Relaxed surfaces of Hg2TeS (Cm)

Miller indices refer to the conventional cell with roughly a = 14.5 Å, b = 4.4 Å, c = 7.6 Å, beta = 100.5°. A slab's termination, or an adsorbate's site, needn't be the most stable one. Unless it was free, the lattice is the bulk crystal's, which may come from another functional.

A (010) slab (20 Hg, 10 S and 10 Te atoms), relaxed in r2SCAN+rVV10:
40
Lattice="7.5552 0 0 -2.6811 14.3736 0 0 0 23.0542" pbc="T T F"
Te 4.842 6.125 6.76
Te 2.041 9.608 6.783
S -0.005 2.741 7.126
S -0.279 13.152 7.178
Hg 0.69 0.456 7.415
Hg 5.229 3.53 7.658
Hg 2.422 7.009 7.762
Hg -0.258 10.699 7.825
Hg 3.355 10.532 9.068
Te 3.53 13.335 9.075
Hg 5.95 7.014 9.152
Te 3.467 2.285 9.328
Hg 0.925 3.512 9.439
S 0.84 6.071 9.445
S -1.781 9.598 9.435
Hg 0.817 13.737 9.467
S -0.148 2.428 11.527
Hg 4.977 3.177 11.527
Te 4.779 6.015 11.527
Hg 2.127 6.95 11.527
Te 2.104 9.736 11.527
Hg -0.586 10.537 11.527
S -0.527 13.132 11.527
Hg 4.513 14.11 11.527
Hg 0.925 3.512 13.615
S 0.84 6.071 13.609
S -1.781 9.598 13.62
Hg 0.817 13.737 13.587
Te 3.467 2.285 13.726
Hg 5.95 7.014 13.902
Hg 3.355 10.532 13.987
Te 3.53 13.335 13.979
Hg -0.258 10.699 15.229
Hg 2.422 7.009 15.292
Hg 5.229 3.53 15.396
Hg 0.69 0.456 15.64
S -0.005 2.741 15.928
S -0.279 13.152 15.876
Te 4.842 6.125 16.295
Te 2.041 9.608 16.272

A (11-3) slab (20 Hg, 10 S and 10 Te atoms), relaxed in r2SCAN+rVV10 with the first 8 atoms held:
40
Lattice="7.6342 0 0 -2.5085 14.3115 0 0 0 23.264" pbc="T T F"
Te 3.534 2.965 11.547
Hg 0.874 3.929 11.5
S 1.087 6.515 11.541
Hg 6.333 7.372 11.513
S -1.391 9.977 11.699
Hg 3.846 10.819 11.701
Te 3.618 13.609 11.662
Hg 3.436 0.182 11.764
Te 1.108 6.326 6.95
Te -1.487 10.063 6.906
S 3.697 13.816 7.113
S 3.696 2.934 7.182
Hg 3.857 11.419 7.736
Hg 4.064 0.539 7.792
Hg -1.266 7.463 7.812
Hg 1.477 3.733 7.901
Hg 4.926 3.862 9.2
Hg 2.409 7.173 9.24
Hg 7.279 0.319 9.294
S -0.309 2.916 9.424
Hg -0.455 10.71 9.408
Te -0.272 13.57 9.405
S 4.886 6.415 9.533
Te 2.302 9.966 9.501
S 2.206 10.017 13.616
Te 4.802 6.538 13.724
Te -0.261 2.852 13.836
Hg 2.069 7.398 13.759
Hg -0.186 10.956 13.871
S -0.223 13.565 13.855
Hg 4.702 3.743 14.031
Hg 7.491 0.029 14.078
Hg 3.716 11.12 15.229
Hg 3.954 0.457 15.379
Hg 1.519 4.066 15.548
Hg -1.146 7.712 15.542
S 3.504 13.533 15.971
S 3.614 2.798 16.107
Te 1.29 6.683 16.346
Te -1.487 10.357 16.268

A (30-1) slab (20 Hg, 10 S and 10 Te atoms), relaxed in r2SCAN+rVV10 with the first 8 atoms held:
40
Lattice="4.3971 0 0 0 24.6166 0 0 0 23.4976" pbc="T T F"
Hg 0 12.552 11.541
Hg 0 6.17 11.592
S 2.199 13.953 11.718
S 2.199 20.31 11.689
Te 2.199 1.895 11.768
Te 2.199 7.893 11.777
Hg 0 18.94 11.848
Hg 0 0.183 11.956
Te 2.199 8.076 6.996
Te 2.199 14.041 7.006
S 2.199 1.953 7.188
S 2.199 20.176 7.251
Hg 0 0.885 7.803
Hg 0 19.12 7.839
Hg 0 6.688 7.933
Hg 0 12.679 7.921
Hg 2.199 3.303 9.329
Hg 2.199 21.605 9.329
Hg 2.199 9.413 9.426
S 0 4.731 9.469
Hg 2.199 15.344 9.462
Te 0 23.311 9.527
S 0 10.887 9.621
Te 0 17.084 9.699
S 0 4.77 13.805
S 0 23.137 13.838
Hg 2.199 15.369 13.852
Hg 2.199 21.645 13.866
Te 0 11.027 13.981
Te 0 17.144 13.998
Hg 2.199 3.399 14.205
Hg 2.199 9.341 14.321
Hg 0 6.686 15.42
Hg 0 0.403 15.464
Hg 0 13.207 15.7
Hg 0 19.23 15.773
S 2.199 7.658 16.176
S 2.199 14.295 16.185
Te 2.199 1.763 16.441
Te 2.199 20.716 16.495

A (31-1) slab (16 Hg, 8 S and 8 Te atoms), relaxed in r2SCAN+rVV10 with the first 12 atoms held:
32
Lattice="8.7416 0 0 4.2653 8.77 0 0 0 26.5366" pbc="T T F"
Te 10.662 4.057 11.745
S 6.442 4.261 11.709
S 6.232 8.515 11.689
Te 10.724 8.549 11.751
Hg 6.23 6.435 13.142
Hg 6.468 2.187 13.178
Hg 1.902 1.732 13.359
Hg 10.852 6.273 13.435
S 8.496 1.923 14.803
S 4.23 6.439 14.824
Te 4.246 1.957 14.866
Te 8.451 6.235 14.86
Te 4.474 6.36 8.34
Te 3.862 1.932 8.401
Hg 6.471 1.967 8.385
Hg 10.59 6.357 8.407
S 8.239 6.386 8.65
S 8.798 2.083 8.666
Hg 4.241 8.615 10.033
Hg 8.439 4.272 10.068
Hg 4.303 4.167 10.222
Hg 8.352 8.534 10.216
Hg 4.424 8.559 16.225
Hg 8.728 3.921 16.439
Hg 4.294 4.335 16.369
Hg 7.981 8.368 16.576
S 10.595 8.53 17.403
S 6.439 4.353 17.904
Hg 6.391 2.035 17.955
Te 2.105 3.641 18.269
Te 1.783 0.194 18.353
Hg 10.869 6.306 18.356

A (110) slab (12 Hg, 6 S and 6 Te atoms), relaxed in r2SCAN+rVV10 with the first 8 atoms held:
24
Lattice="7.5552 0 0 -1.3406 7.5156 0 0 0 26.0464" pbc="T T F"
Te 3.502 0.356 11.335
Hg 0.932 1.454 11.671
S 0.935 3.88 12.413
Hg 6.143 4.978 12.749
S 6.113 7.408 13.492
Hg 5.002 0.523 13.685
Te 4.852 3.23 14.513
Hg 2.14 3.879 14.712
Te 3.261 1.104 6.88
Hg 1.696 2.946 7.916
S 1.123 5.236 8.315
Hg 5.007 1.27 8.888
Hg -1.042 6.109 9.197
S -0.129 1.041 9.367
Te 4.921 4.164 10.323
Hg 2.366 5.181 10.579
Te 2.281 6.582 15.733
Hg -0.427 7.417 15.789
S 0.673 2.559 16.432
Hg 5.77 3.983 17.002
Hg 4.067 7.405 17.698
Hg 2.554 2.392 17.836
S 6.256 6.258 17.894
Te 4.826 2.19 19.134

A (310) slab (16 Hg, 8 S and 8 Te atoms), relaxed in r2SCAN+rVV10 with the first 12 atoms held:
32
Lattice="7.5552 0 0 -1.3406 9.7546 0 0 0 27.9662" pbc="T T F"
Hg 2.14 4.971 11.667
S 6.113 8.68 12.088
Hg 3.661 9.166 12.534
S 0.935 2.99 12.833
Hg 6.143 3.835 13.609
Te 2.161 7.056 13.581
Te 4.852 1.497 14.447
Hg -0.408 7.902 14.357
Hg 2.14 1.997 14.906
S 6.113 5.707 15.327
Hg 3.661 6.193 15.773
S 0.935 0.016 16.073
Te 5.173 7.197 7.684
Hg 5.753 9.672 8.247
Hg 2.788 7.203 8.943
S 0.034 2.09 8.951
S 0.977 5.672 9.472
Hg 5.278 2.259 9.961
Te 3.548 0.13 10.113
Hg -0.926 6.914 10.438
Hg 1.131 1.104 11.215
Te 4.887 4.65 11.193
Hg 6.014 0.165 16.6
Te 2.347 3.919 16.976
Hg 0.126 5.261 17.716
S 5.979 2.758 17.957
Te 3.544 7.959 18.041
Hg 0.873 8.386 18.156
Hg 3.919 2.144 19.042
S -0.95 6.963 18.966
Hg 0.178 1.832 19.24
Te 2.197 0.839 20.57
